Relaxed structures from a DFT study of the gas-phase oxidative addition Ir(MeCp) + SiH2Cl2 → Ir(SiH2Cl)(MeCp)Cl

They can include metastable forms and fragments. Learned potentials proposed many of the starting structures.

A free molecule (6 C, 2 Cl, 9 H, 1 Ir and 1 Si atoms, singlet), relaxed in ωB97X-D3(BJ):
19
pbc="F F F"
Ir 0.917 -0.459 -0.315
C -1.7 -0.167 1.498
H -1.454 -1.078 2.061
H -2.798 -0.069 1.459
H -1.289 0.7 2.033
C -1.14 -0.232 0.111
C -1.095 -1.425 -0.743
H -1.363 -2.431 -0.419
C -0.542 -1.073 -1.971
H -0.294 -1.747 -2.789
C -0.212 0.349 -1.911
H 0.24 0.926 -2.718
C -0.708 0.883 -0.682
H -0.674 1.922 -0.36
Cl 2.583 -1.957 0.006
Si 2.23 1.04 0.91
H 3.402 1.555 0.153
H 2.719 0.494 2.2
Cl 1.177 2.768 1.478

The reactants' complex (6 C, 2 Cl, 9 H, 1 Ir and 1 Si atoms, triplet), relaxed in ωB97X-D3(BJ):
19
pbc="F F F"
Ir 1.236 0.258 -2.443
C 0.656 -2.15 -0.375
H 1.716 -2.342 -0.157
H 0.073 -2.394 0.529
H 0.34 -2.825 -1.183
C 0.442 -0.717 -0.763
C 1.154 0.432 -0.233
H 2.011 0.39 0.437
C 0.503 1.614 -0.706
H 0.823 2.637 -0.507
C -0.618 1.236 -1.503
H -1.308 1.917 -2
C -0.667 -0.197 -1.556
H -1.447 -0.799 -2.022
Cl -2.494 0.837 3.704
Si -0.968 0.658 2.351
H -0.35 1.983 2.195
H -1.526 0.091 1.115
Cl 0.423 -0.631 3.117
